Relaxed surfaces of Ni21Sn2B6 (Fm-3m)

Miller indices refer to the conventional cell with roughly a = 10.5 Å. A slab's termination, or an adsorbate's site, needn't be the most stable one. Unless it was free, the lattice is the bulk crystal's, which may come from another functional.

A (111) slab (12 B, 42 Ni and 4 Sn atoms), relaxed in RPBE with the first 41 atoms held:
58
Lattice="7.557 0 0 -3.7785 6.5445 0 0 0 25.6549" pbc="T T F"
Ni 0 0 5.968
Ni 2.506 0.042 6.008
Ni 5.051 0.042 6.008
Ni 1.289 2.149 6.008
Ni 6.268 2.149 6.008
Ni 2.562 4.353 6.008
Ni 4.995 4.353 6.008
Sn 0 4.363 6.72
Ni 3.778 2.182 6.822
B 2.092 1.208 7.602
B 5.465 1.208 7.602
B 3.778 4.129 7.602
Ni 0 1.453 8.016
Ni -2.52 5.818 8.016
Ni 2.52 5.818 8.016
Ni 3.778 0.067 8.268
Ni 1.947 3.239 8.268
Ni 5.61 3.239 8.268
Ni 2.048 1.182 9.682
Ni 5.509 1.182 9.682
Ni 3.778 4.18 9.682
Ni 0 2.898 9.988
Ni -1.269 5.096 9.988
Ni 1.269 5.096 9.988
B 3.778 0.194 10.38
B 2.058 3.175 10.38
B 5.499 3.175 10.38
Sn 0 0 10.518
Ni 3.778 2.182 11.095
Ni 2.509 0.017 12.06
Ni 5.048 0.017 12.06
Ni 1.269 2.165 12.06
Ni 6.288 2.165 12.06
Ni 0 4.363 12.06
Ni 2.538 4.363 12.06
Ni 5.019 4.363 12.06
Ni 0 0 13.026
Sn 3.778 2.182 13.603
B 0 1.987 13.74
B -2.058 5.551 13.74
B 2.058 5.551 13.74
Ni -1.277 3.626 14.146
Ni 1.277 3.626 14.146
Ni 0 5.838 14.146
Ni 1.73 0.999 14.432
Ni 5.827 0.999 14.432
Ni 3.778 4.547 14.432
Ni 0 2.024 15.851
Ni -2.025 5.532 15.851
Ni 2.025 5.532 15.851
Ni 3.778 0.728 16.229
Ni 2.52 2.908 16.229
Ni 5.037 2.908 16.229
B 1.689 0.975 16.464
B 5.868 0.975 16.464
B 3.778 4.594 16.464
Sn 0 4.363 16.748
Ni 0 0 17.188

A (111) slab with Cl added as an adsorbate (12 B, 1 Cl, 42 Ni and 4 Sn atoms), relaxed in RPBE with the first 40 atoms held:
59
Lattice="7.557 0 0 -3.7785 6.5445 0 0 0 25.6549" pbc="T T F"
Ni 0 0 5.969
Sn 0 4.363 6.408
B 1.689 0.975 6.694
B 5.868 0.975 6.694
B 3.778 4.594 6.694
Ni 3.778 0.727 6.936
Ni 2.519 2.909 6.936
Ni 5.038 2.909 6.936
Ni 0 2.026 7.305
Ni -2.024 5.532 7.305
Ni 2.024 5.532 7.305
Ni 1.73 0.999 8.725
Ni 5.827 0.999 8.725
Ni 3.778 4.547 8.725
Ni -1.269 3.63 9.022
Ni 1.269 3.63 9.022
Ni 0 5.829 9.022
B 0 1.987 9.415
B -2.058 5.551 9.415
B 2.058 5.551 9.415
Sn 3.778 2.182 9.552
Ni 0 0 10.129
Ni 2.509 0.017 11.095
Ni 5.048 0.017 11.095
Ni 1.269 2.165 11.095
Ni 6.288 2.165 11.095
Ni 0 4.363 11.095
Ni 2.538 4.363 11.095
Ni 5.019 4.363 11.095
Ni 3.778 2.182 12.06
Sn 0 0 12.637
B 3.778 0.194 12.775
B 2.058 3.175 12.775
B 5.499 3.175 12.775
Ni 0 2.898 13.167
Ni -1.269 5.096 13.167
Ni 1.269 5.096 13.167
Ni 2.048 1.182 13.473
Ni 5.509 1.182 13.473
Ni 3.778 4.18 13.473
Ni 3.788 0.094 14.872
Ni 1.975 3.233 14.872
Ni 5.595 3.23 14.89
Ni 2.531 5.824 15.133
Ni -0.017 1.47 15.175
Ni -2.513 5.794 15.175
B 2.101 1.213 15.547
B 5.482 1.214 15.566
B 3.792 4.14 15.566
Ni 3.778 2.181 16.301
Sn 0.015 4.372 16.256
Ni 5.048 0.025 17.131
Ni 2.529 0.06 17.134
Ni 1.316 2.16 17.134
Ni 2.546 4.359 17.13
Ni 0.004 0.002 17.188
Ni 6.3 2.156 17.218
Ni 5.017 4.378 17.218
Cl 5.547 3.202 19.064

A (111) slab with Cl added as an adsorbate (12 B, 1 Cl, 42 Ni and 4 Sn atoms), relaxed in RPBE with the first 40 atoms held:
59
Lattice="7.557 0 0 -3.7785 6.5445 0 0 0 25.6549" pbc="T T F"
Ni 0 0 5.969
Sn 0 4.363 6.408
B 1.689 0.975 6.694
B 5.868 0.975 6.694
B 3.778 4.594 6.694
Ni 3.778 0.727 6.936
Ni 2.519 2.909 6.936
Ni 5.038 2.909 6.936
Ni 0 2.026 7.305
Ni -2.024 5.532 7.305
Ni 2.024 5.532 7.305
Ni 1.73 0.999 8.725
Ni 5.827 0.999 8.725
Ni 3.778 4.547 8.725
Ni -1.269 3.63 9.022
Ni 1.269 3.63 9.022
Ni 0 5.829 9.022
B 0 1.987 9.415
B -2.058 5.551 9.415
B 2.058 5.551 9.415
Sn 3.778 2.182 9.552
Ni 0 0 10.129
Ni 2.509 0.017 11.095
Ni 5.048 0.017 11.095
Ni 1.269 2.165 11.095
Ni 6.288 2.165 11.095
Ni 0 4.363 11.095
Ni 2.538 4.363 11.095
Ni 5.019 4.363 11.095
Ni 3.778 2.182 12.06
Sn 0 0 12.637
B 3.778 0.194 12.775
B 2.058 3.175 12.775
B 5.499 3.175 12.775
Ni 0 2.898 13.167
Ni -1.269 5.096 13.167
Ni 1.269 5.096 13.167
Ni 2.048 1.182 13.473
Ni 5.509 1.182 13.473
Ni 3.778 4.18 13.473
Ni 3.778 0.097 14.873
Ni 1.96 3.226 14.892
Ni 5.597 3.226 14.892
Ni -2.534 5.838 15.135
Ni 2.534 5.838 15.135
Ni 0 1.47 15.163
B 3.778 4.141 15.54
B 2.086 1.219 15.562
B 5.471 1.219 15.562
Ni 3.778 2.188 16.33
Sn 0 4.367 16.285
Ni 2.533 0.022 17.117
Ni 5.024 0.022 17.117
Ni 2.568 4.37 17.123
Ni 4.989 4.37 17.123
Ni 1.323 2.192 17.189
Ni 6.234 2.192 17.189
Ni 3.778 6.536 17.272
Cl 0 1.587 18.981

A (111) slab with Cl added as an adsorbate (12 B, 1 Cl, 42 Ni and 4 Sn atoms), relaxed in RPBE with the first 40 atoms held:
59
Lattice="7.557 0 0 -3.7785 6.5445 0 0 0 25.6549" pbc="T T F"
Ni 0 0 5.969
Sn 0 4.363 6.408
B 1.689 0.975 6.694
B 5.868 0.975 6.694
B 3.778 4.594 6.694
Ni 3.778 0.727 6.936
Ni 2.519 2.909 6.936
Ni 5.038 2.909 6.936
Ni 0 2.026 7.305
Ni -2.024 5.532 7.305
Ni 2.024 5.532 7.305
Ni 1.73 0.999 8.725
Ni 5.827 0.999 8.725
Ni 3.778 4.547 8.725
Ni -1.269 3.63 9.022
Ni 1.269 3.63 9.022
Ni 0 5.829 9.022
B 0 1.987 9.415
B -2.058 5.551 9.415
B 2.058 5.551 9.415
Sn 3.778 2.182 9.552
Ni 0 0 10.129
Ni 2.509 0.017 11.095
Ni 5.048 0.017 11.095
Ni 1.269 2.165 11.095
Ni 6.288 2.165 11.095
Ni 0 4.363 11.095
Ni 2.538 4.363 11.095
Ni 5.019 4.363 11.095
Ni 3.778 2.182 12.06
Sn 0 0 12.637
B 3.778 0.194 12.775
B 2.058 3.175 12.775
B 5.499 3.175 12.775
Ni 0 2.898 13.167
Ni -1.269 5.096 13.167
Ni 1.269 5.096 13.167
Ni 2.048 1.182 13.473
Ni 5.509 1.182 13.473
Ni 3.778 4.18 13.473
Ni 3.778 0.056 14.872
Ni 1.951 3.246 14.899
Ni 5.606 3.246 14.899
Ni 0 1.422 15.139
Ni -2.529 5.802 15.147
Ni 2.529 5.802 15.147
B 2.085 1.199 15.539
B 5.472 1.2 15.539
B 3.779 4.118 15.554
Ni 3.779 2.161 16.295
Sn 0 4.364 16.386
Ni 2.533 0.059 17.122
Ni 5.025 0.059 17.122
Ni 1.28 2.145 17.126
Ni 6.277 2.145 17.126
Ni 2.533 4.314 17.172
Ni 5.024 4.314 17.172
Ni 0 0.045 17.263
Cl 3.779 5.039 18.978

A (111) slab with Cl added as an adsorbate (12 B, 1 Cl, 42 Ni and 4 Sn atoms), relaxed in RPBE with the first 40 atoms held:
59
Lattice="7.557 0 0 -3.7785 6.5445 0 0 0 25.6549" pbc="T T F"
Ni 0 0 5.969
Sn 0 4.363 6.408
B 1.689 0.975 6.694
B 5.868 0.975 6.694
B 3.778 4.594 6.694
Ni 3.778 0.727 6.936
Ni 2.519 2.909 6.936
Ni 5.038 2.909 6.936
Ni 0 2.026 7.305
Ni -2.024 5.532 7.305
Ni 2.024 5.532 7.305
Ni 1.73 0.999 8.725
Ni 5.827 0.999 8.725
Ni 3.778 4.547 8.725
Ni -1.269 3.63 9.022
Ni 1.269 3.63 9.022
Ni 0 5.829 9.022
B 0 1.987 9.415
B -2.058 5.551 9.415
B 2.058 5.551 9.415
Sn 3.778 2.182 9.552
Ni 0 0 10.129
Ni 2.509 0.017 11.095
Ni 5.048 0.017 11.095
Ni 1.269 2.165 11.095
Ni 6.288 2.165 11.095
Ni 0 4.363 11.095
Ni 2.538 4.363 11.095
Ni 5.019 4.363 11.095
Ni 3.778 2.182 12.06
Sn 0 0 12.637
B 3.778 0.194 12.775
B 2.058 3.175 12.775
B 5.499 3.175 12.775
Ni 0 2.898 13.167
Ni -1.269 5.096 13.167
Ni 1.269 5.096 13.167
Ni 2.048 1.182 13.473
Ni 5.509 1.182 13.473
Ni 3.778 4.18 13.473
Ni 3.778 0.069 14.885
Ni 1.949 3.238 14.885
Ni 5.608 3.238 14.885
Ni 0 1.442 15.139
Ni -2.53 5.824 15.139
Ni 2.53 5.824 15.139
B 2.088 1.206 15.546
B 5.469 1.206 15.546
B 3.778 4.133 15.546
Ni 3.778 2.182 16.31
Sn 0 4.363 16.375
Ni 2.522 0.044 17.134
Ni 5.035 0.044 17.134
Ni 1.299 2.162 17.134
Ni 6.258 2.162 17.134
Ni 2.556 4.338 17.134
Ni 5.001 4.338 17.134
Ni 0 0 17.302
Cl 0 0 19.441

A (111) slab with OH added as an adsorbate (12 B, 1 H, 42 Ni, 1 O and 4 Sn atoms), relaxed in RPBE with the first 41 atoms held:
60
Lattice="7.557 0 0 -3.7785 6.5445 0 0 0 25.6549" pbc="T T F"
Ni 0 0 5.968
Ni 2.506 0.042 6.008
Ni 5.051 0.042 6.008
Ni 1.289 2.149 6.008
Ni 6.268 2.149 6.008
Ni 2.562 4.353 6.008
Ni 4.995 4.353 6.008
Sn 0 4.363 6.72
Ni 3.778 2.182 6.822
B 2.092 1.208 7.602
B 5.465 1.208 7.602
B 3.778 4.129 7.602
Ni 0 1.453 8.016
Ni -2.52 5.818 8.016
Ni 2.52 5.818 8.016
Ni 3.778 0.067 8.268
Ni 1.947 3.239 8.268
Ni 5.61 3.239 8.268
Ni 2.048 1.182 9.682
Ni 5.509 1.182 9.682
Ni 3.778 4.18 9.682
Ni 0 2.898 9.988
Ni -1.269 5.096 9.988
Ni 1.269 5.096 9.988
B 3.778 0.194 10.38
B 2.058 3.175 10.38
B 5.499 3.175 10.38
Sn 0 0 10.518
Ni 3.778 2.182 11.095
Ni 2.509 0.017 12.06
Ni 5.048 0.017 12.06
Ni 1.269 2.165 12.06
Ni 6.288 2.165 12.06
Ni 0 4.363 12.06
Ni 2.538 4.363 12.06
Ni 5.019 4.363 12.06
Ni 0 0 13.026
Sn 3.778 2.182 13.603
B 0 1.987 13.74
B -2.058 5.551 13.74
B 2.058 5.551 13.74
Ni -1.26 3.625 14.145
Ni 1.279 3.627 14.135
Ni 0.009 5.826 14.145
Ni 1.731 0.997 14.408
Ni 3.781 4.547 14.407
Ni 5.829 0.999 14.496
Ni -2.021 5.528 15.835
Ni 0.02 1.984 15.857
Ni 2.071 5.541 15.857
Ni 3.756 0.732 16.168
Ni 2.503 2.919 16.22
Ni 5.021 2.915 16.16
B 1.719 0.965 16.439
B 3.805 4.568 16.437
Sn 0.028 4.355 16.705
B 5.749 1.021 16.764
Ni -3.663 6.477 17.254
O 6.094 0.819 18.188
H 6.286 1.669 18.628

A (111) slab with OH added as an adsorbate (12 B, 1 H, 42 Ni, 1 O and 4 Sn atoms), relaxed in RPBE with the first 40 atoms held:
60
Lattice="7.557 0 0 -3.7785 6.5445 0 0 0 25.6549" pbc="T T F"
Ni 0 0 5.969
Sn 0 4.363 6.408
B 1.689 0.975 6.694
B 5.868 0.975 6.694
B 3.778 4.594 6.694
Ni 3.778 0.727 6.936
Ni 2.519 2.909 6.936
Ni 5.038 2.909 6.936
Ni 0 2.026 7.305
Ni -2.024 5.532 7.305
Ni 2.024 5.532 7.305
Ni 1.73 0.999 8.725
Ni 5.827 0.999 8.725
Ni 3.778 4.547 8.725
Ni -1.269 3.63 9.022
Ni 1.269 3.63 9.022
Ni 0 5.829 9.022
B 0 1.987 9.415
B -2.058 5.551 9.415
B 2.058 5.551 9.415
Sn 3.778 2.182 9.552
Ni 0 0 10.129
Ni 2.509 0.017 11.095
Ni 5.048 0.017 11.095
Ni 1.269 2.165 11.095
Ni 6.288 2.165 11.095
Ni 0 4.363 11.095
Ni 2.538 4.363 11.095
Ni 5.019 4.363 11.095
Ni 3.778 2.182 12.06
Sn 0 0 12.637
B 3.778 0.194 12.775
B 2.058 3.175 12.775
B 5.499 3.175 12.775
Ni 0 2.898 13.167
Ni -1.269 5.096 13.167
Ni 1.269 5.096 13.167
Ni 2.048 1.182 13.473
Ni 5.509 1.182 13.473
Ni 3.778 4.18 13.473
Ni 3.786 0.099 14.871
Ni 1.979 3.23 14.871
Ni 5.594 3.229 14.887
Ni 2.531 5.825 15.131
Ni -0.017 1.471 15.18
Ni -2.513 5.794 15.18
B 2.094 1.209 15.549
B 5.482 1.212 15.567
B 3.79 4.142 15.567
Sn 0.03 4.38 16.233
Ni 3.773 2.178 16.299
Ni 5.051 0.027 17.131
Ni 2.533 0.06 17.138
Ni 1.318 2.164 17.138
Ni 2.549 4.361 17.131
Ni 0.006 0.003 17.192
Ni 6.294 2.171 17.214
Ni 5.028 4.366 17.214
O 5.595 3.23 18.684
H 4.827 2.787 19.084
